Relaxed surfaces of LiTa3N4 (Pnnm)

Miller indices refer to the conventional cell with roughly a = 10.3 Å, b = 5.2 Å, c = 3.0 Å. A slab's termination, or an adsorbate's site, needn't be the most stable one. Unless it was free, the lattice is the bulk crystal's, which may come from another functional.

A (011) slab (8 Li, 32 N and 24 Ta atoms), relaxed in r2SCAN:
64
Lattice="5.9833 0 0 0 10.3539 0 0 0 26.1148" pbc="T T F"
Ta 0.028 2.53 7.66
Ta 3.019 2.647 7.66
N 4.481 1.239 8.292
N 1.568 1.27 8.309
N 1.49 3.938 8.292
N 4.56 3.907 8.309
Li 2.978 5.2 9.151
Li 5.97 10.331 9.151
Ta 3.052 0.045 9.314
Ta 0.061 5.132 9.314
N 1.395 6.459 9.925
N 4.387 9.072 9.925
N 4.487 6.37 10.005
N 1.495 9.161 10.005
Ta 1.538 2.621 10.108
Ta 4.53 2.556 10.108
Ta 2.936 7.733 10.765
Ta 5.927 7.798 10.765
N 3.032 1.223 10.93
N 0.04 3.954 10.93
N 0.043 1.3 10.989
N 3.034 3.877 10.989
Ta 1.433 0.01 11.788
Li 1.473 5.181 11.794
Ta 4.424 5.167 11.788
Li 4.464 10.35 11.794
N 2.924 6.425 12.542
N 5.876 6.474 12.527
N 2.885 9.057 12.527
N 5.916 9.105 12.542
Ta 3.016 2.54 12.729
Ta 0.024 2.637 12.729
Ta 1.41 7.717 13.386
Ta 4.402 7.813 13.386
N 1.501 1.248 13.572
N 4.533 1.297 13.587
N 1.541 3.88 13.587
N 4.493 3.928 13.572
Li 2.953 0.004 14.32
Ta 2.993 5.187 14.327
Li 5.945 5.173 14.32
Ta 0.002 10.344 14.327
N 4.383 6.477 15.125
N 1.392 9.054 15.125
N 1.394 6.4 15.185
N 4.386 9.131 15.185
Ta 1.49 2.556 15.35
Ta 4.482 2.621 15.35
Ta 5.879 7.733 16.007
Ta 2.888 7.798 16.007
N 5.922 1.193 16.11
N 2.931 3.984 16.11
N 3.031 1.282 16.19
N 0.039 3.895 16.19
Ta 1.374 5.222 16.801
Ta 4.365 10.309 16.801
Li 1.448 0.023 16.964
Li 4.439 5.154 16.964
N 2.858 6.447 17.806
N 5.928 6.416 17.823
N 2.936 9.114 17.823
N 5.849 9.084 17.806
Ta 4.398 7.707 18.455
Ta 1.407 7.824 18.455

A (010) slab (4 Li, 16 N and 12 Ta atoms), relaxed in r2SCAN:
32
Lattice="3.012 0 0 0 10.3539 0 0 0 26.2263" pbc="T T F"
Ta 0 2.61 7.658
N 1.506 1.348 8.244
N 1.506 4.001 8.298
Li 0 10.292 9.054
Ta 0 5.048 9.433
N 1.506 6.376 10.045
Ta 1.506 2.526 10.092
N 1.506 9.079 10.233
N 0 1.253 10.944
Ta 0 7.735 10.943
N 0 3.898 10.965
Ta 1.506 0.016 11.761
Li 1.506 5.251 11.924
Ta 0 2.625 12.707
N 0 6.473 12.7
N 0 9.123 12.656
N 1.506 1.296 13.527
Ta 1.506 7.802 13.519
N 1.506 3.946 13.571
Li 0 0.074 14.302
Ta 0 5.193 14.465
Ta 1.506 2.558 15.284
N 1.506 6.43 15.282
N 1.506 9.075 15.262
N 0 3.902 15.993
Ta 0 7.703 16.134
N 0 1.199 16.181
Ta 1.506 10.225 16.793
Li 1.506 5.115 17.172
N 0 9.178 17.928
N 0 6.525 17.982
Ta 1.506 7.786 18.569

A (110) slab (6 Li, 24 N and 18 Ta atoms), relaxed in r2SCAN with the first 16 atoms held:
48
Lattice="3.012 0 0 0 11.5728 0 0 0 28.23" pbc="T T F"
Ta 1.506 2.633 12.075
N 0 4.21 12.219
Li 0 0 12.497
Li 1.506 5.786 12.497
N 0 7.363 12.774
Ta 1.506 8.94 12.918
N 0 1.849 13.464
N 1.506 10.847 13.923
Ta 0 3.868 14.348
N 1.506 5.449 14.556
Ta 1.506 1.155 14.809
Ta 0 6.941 14.809
N 1.506 8.434 15.063
Ta 0 10.015 15.271
N 1.506 3.035 15.695
N 0 0.461 16.155
Ta 1.506 0.551 7.547
N 0 1.893 7.496
Li 1.506 3.536 7.676
Li 0 9.112 7.941
N 0 5.151 8.18
Ta 1.506 6.591 8.381
N 0 11.105 8.702
N 1.506 8.535 9.2
Ta 0 1.583 9.742
N 1.506 3.121 9.921
Ta 1.506 10.371 10.147
Ta 0 4.594 10.177
N 1.506 6.129 10.427
Ta 0 7.736 10.64
N 1.506 0.722 11.041
N 0 9.731 11.527
Ta 1.506 4.962 16.73
N 0 6.549 16.885
Li 0 2.377 17.148
Li 1.506 7.995 17.108
N 0 9.644 17.37
Ta 1.506 11.256 17.52
N 0 4.209 18.146
N 1.506 1.555 18.493
Ta 0 6.216 19.041
N 1.506 7.866 19.262
Ta 0 9.311 19.259
Ta 1.506 3.532 19.625
Ta 0 0.791 19.756
N 1.506 10.791 19.759
N 1.506 5.371 20.203
N 0 2.601 20.613

A (211) slab (10 Li, 40 N and 30 Ta atoms), relaxed in r2SCAN:
80
Lattice="5.9833 0 0 -2.9507 11.5886 0 0 0 26.8251" pbc="T T F"
N 2.955 5.432 7.468
N 3.011 8.82 7.921
N -0.018 2.7 8.498
Ta 1.619 4.214 8.457
Ta 4.483 4.287 8.526
N 3.077 2.72 8.606
Li 1.505 1.2 8.725
Ta 3.067 7.029 8.668
Ta 4.593 1.154 8.893
N 0.075 11.265 8.938
N 2.96 11.299 8.937
Li -0.053 6.936 8.995
Ta -1.534 9.736 9.131
Ta 1.528 9.676 9.126
N 0.087 5.038 9.745
N 3.045 5.048 9.907
N 1.529 7.654 10.013
N -1.549 7.75 10.054
Ta 0.067 3.05 10.714
Ta 3.046 3.101 10.789
N 1.561 1.513 10.934
N 4.531 1.477 10.866
Ta 1.539 5.805 11.087
Li 4.487 5.799 11.121
Ta -0.01 11.577 11.069
Li 3.02 11.581 11.117
N 1.452 10.063 11.216
N -1.505 10.12 11.262
Ta -0.028 8.47 11.401
Ta 2.964 8.545 11.449
N 4.568 3.832 12.124
N 1.53 3.908 12.115
N -0.019 6.51 12.394
N 2.926 6.585 12.406
Ta 4.533 1.854 13.043
Ta 1.542 1.936 13.087
N 3.01 0.301 13.214
N 0.061 0.341 13.271
Ta 0 4.625 13.413
Li 2.992 4.625 13.413
Ta -1.475 10.42 13.413
Li 1.516 10.42 13.413
N -0.061 8.91 13.555
N 2.974 8.949 13.612
Ta -1.542 7.314 13.738
Ta 1.45 7.396 13.782
N 0.019 2.74 14.431
N 3.057 2.666 14.419
N 4.454 5.343 14.711
N 1.415 5.418 14.701
Ta 3.019 0.706 15.376
Ta 0.028 0.781 15.424
N -1.446 10.719 15.563
N 1.581 10.776 15.609
Ta 4.445 3.446 15.739
Li 1.496 3.451 15.704
Li 0.012 9.258 15.708
Ta 3.043 9.262 15.756
N -1.561 7.737 15.891
Ta 2.937 6.15 16.037
N 1.453 7.774 15.959
Ta -0.067 6.2 16.111
N 1.549 1.5 16.771
N 4.454 1.597 16.812
N 2.938 4.203 16.918
N -0.087 4.213 17.08
Ta -1.417 11.103 17.694
Ta 1.505 11.163 17.699
Li 0.053 2.315 17.831
Ta 1.39 8.097 17.932
N 0.073 9.54 17.888
N 2.958 9.575 17.887
Li -1.505 8.051 18.1
Ta 2.916 2.222 18.157
N 2.907 6.531 18.219
Ta 1.5 4.964 18.299
N 0.018 6.551 18.327
Ta 4.364 5.036 18.368
N 2.973 0.431 18.904
N 3.028 3.819 19.357
